Relaxed surfaces of HgGeAg2S4 (I-42m)

Miller indices refer to the conventional cell with roughly a = 5.7 Å, c = 11.6 Å. A slab's termination, or an adsorbate's site, needn't be the most stable one. Unless it was free, the lattice is the bulk crystal's, which may come from another functional.

A (001) slab (6 Ag, 3 Ge, 3 Hg and 12 S atoms), relaxed in r2SCAN:
24
Lattice="5.6274 0 0 0 5.6274 0 0 0 31.9478" pbc="T T F"
Ag 0 2.814 8.343
S 3.814 1.384 8.718
S 1.813 4.244 8.718
Hg 0 0 10.01
Ge 2.814 2.814 10.146
S 1.501 1.589 11.483
S 4.126 4.038 11.483
Ag 2.814 0 12.962
Ag 0 2.814 13.134
S 4.347 1.232 14.613
S 1.281 4.396 14.613
Ge 0 0 15.974
Hg 2.814 2.814 15.974
S 1.281 1.232 17.335
S 4.347 4.396 17.335
Ag 0 2.814 18.814
Ag 2.814 0 18.985
S 4.126 1.589 20.464
S 1.501 4.038 20.464
Ge 2.814 2.814 21.801
Hg 0 0 21.938
S 1.813 1.384 23.23
S 3.814 4.244 23.23
Ag 0 2.814 23.604

A (001) slab (6 Ag, 3 Ge, 3 Hg and 12 S atoms), relaxed in r2SCAN with the first 12 atoms held:
24
Lattice="5.6274 0 0 0 5.6274 0 0 0 30.5871" pbc="T T F"
S 4.372 1.255 11.689
S 1.255 4.372 11.689
Ge 0 0 13.049
Hg 2.814 2.814 13.049
S 1.255 1.255 14.41
S 4.372 4.372 14.41
Ag 2.814 0 15.974
Ag 0 2.814 15.974
S 4.069 1.558 17.538
S 1.558 4.069 17.538
Hg 0 0 18.899
Ge 2.814 2.814 18.899
Ge 2.814 2.814 7.031
Hg 0 0 7.497
S 1.682 1.682 8.607
S 3.945 3.945 8.607
Ag 2.814 0 10.137
Ag 0 2.814 10.137
S 1.567 1.567 20.252
S 4.06 4.06 20.252
Ag 2.814 0 21.902
Ag 0 2.814 21.902
S 4.909 0.719 23.023
S 0.719 4.909 23.023

A (101) slab (12 Ag, 6 Ge, 6 Hg and 24 S atoms), relaxed in r2SCAN with the first 22 atoms held:
48
Lattice="7.0744 0 0 -2.5981 10.3263 0 0 0 29.6136" pbc="T T F"
S 0.126 1.644 11.457
S 2.365 6.807 11.457
Hg 4.836 0.97 12.271
Hg 0 6.133 12.271
S 3.711 3.156 13.086
S -1.125 8.319 13.086
Ag 1.299 2.504 13.539
Ag 3.537 7.667 13.539
S -0.115 4.485 14.265
S 2.124 9.648 14.265
Ge 4.836 4.037 14.807
Ge 0 9.2 14.807
S 1.473 0.73 15.348
S 3.711 5.893 15.348
Ag 6.135 0.407 16.075
Ag 1.299 5.57 16.075
S 4.963 2.614 16.528
S 0.126 7.777 16.528
Hg 2.598 1.94 17.342
Hg 4.836 7.104 17.342
S 1.473 4.127 18.157
S 3.711 9.29 18.157
S 1.286 7.634 7.772
S 5.882 2.404 7.977
Hg 6.59 0.201 8.312
S 1.942 3.686 8.935
Ag -0.507 6.545 8.862
Ag 3.583 1.908 9.107
S 4.442 8.387 9.154
Ge 2.193 8.128 9.651
Ge 0.004 3.146 9.779
S 1.16 10.064 10.33
S 5.789 4.88 10.401
Ag 3.258 4.435 10.911
Ag -1.306 9.725 10.937
Ag 1.302 8.571 18.65
Ag 6.138 3.314 18.705
S 2.539 0.29 19.317
S 4.692 5.403 19.261
Ge 0.375 0.018 19.832
Ge 2.596 4.798 19.958
S 1.308 6.689 20.46
S 6.46 1.772 20.632
Ag 4.035 1.899 20.627
Ag -1.173 6.952 20.714
Hg 3.064 7.939 21.357
S 2.722 3.662 21.734
S -1.991 9.054 21.756

A (110) slab (12 Ag, 6 Ge, 6 Hg and 24 S atoms), relaxed in r2SCAN:
48
Lattice="7.9584 0 0 0 11.6985 0 0 0 26.3375" pbc="T T F"
S 7.825 4.662 7.241
S 4.112 10.511 7.241
Ag 1.226 2.922 8.005
Ag 2.753 8.771 8.005
S 5.599 1.554 8.871
S 6.338 7.403 8.871
Ge 3.919 0.003 9.014
Ge 0.061 5.852 9.014
S 1.952 1.06 9.238
S 2.027 6.909 9.238
Hg 7.281 0.154 9.813
Hg 4.656 6.004 9.813
S 7.835 4.606 10.939
S 4.103 10.456 10.939
Ag 6.007 2.815 11.048
Ag 1.741 2.887 10.984
Ag 2.238 8.736 10.984
Ag 5.931 8.664 11.048
S 3.88 4.396 11.447
S 0.099 10.245 11.447
Ge 0.068 0.009 13.169
S 1.779 1.438 13.169
S 6.242 1.364 13.169
Hg 0.053 5.824 13.169
Ge 3.912 5.858 13.169
S 5.695 7.214 13.169
S 2.2 7.287 13.169
Hg 3.927 11.674 13.169
S 3.88 4.396 14.891
S 0.099 10.245 14.891
Ag 6.007 2.815 15.289
Ag 5.931 8.664 15.289
Ag 1.741 2.887 15.354
S 7.835 4.606 15.399
Ag 2.238 8.736 15.354
S 4.103 10.456 15.399
Hg 7.281 0.154 16.525
Hg 4.656 6.004 16.525
S 1.952 1.06 17.1
S 2.027 6.909 17.1
Ge 3.919 0.003 17.324
Ge 0.061 5.852 17.324
S 5.599 1.554 17.466
S 6.338 7.403 17.466
Ag 1.226 2.922 18.333
Ag 2.753 8.771 18.333
S 7.825 4.662 19.096
S 4.112 10.511 19.096

A (103) slab (8 Ag, 4 Ge, 4 Hg and 16 S atoms), relaxed in r2SCAN with the first 12 atoms held:
32
Lattice="5.6274 0 0 -2.8137 10.2697 0 0 0 26.8228" pbc="T T F"
S 1.558 6.157 11.212
Ag 2.814 8.329 11.61
S 1.255 10.252 12.18
Hg 0 2.038 12.411
S 4.069 4.093 12.642
Ag 0 6.016 13.212
S -1.255 8.188 13.61
Ge 0 9.995 14.014
S 1.558 1.532 14.417
Ag 2.814 3.703 14.815
S 1.255 5.626 15.385
Hg 2.814 7.682 15.616
S 1.534 7.294 7.313
S 4.448 0.624 7.695
Ge 2.424 8.985 8.265
S 3.901 4.61 8.87
Ag -0.348 2.525 8.997
Hg 0.018 6.346 9.056
S -1.453 8.785 9.516
Ag 3.072 0.457 9.806
S 1.646 2.497 10.452
Ge 2.826 4.381 10.812
S 1.349 9.798 15.803
Ag 0.314 1.31 16.704
S 4.477 3.542 16.695
Ge 0.027 5.393 17.267
S -1.113 7.328 17.568
Ag -0.291 9.84 17.618
Hg 2.757 2.719 18.201
Ag 2.761 6.326 18.763
S 1.282 1.067 19.023
S 0.955 4.916 19.187
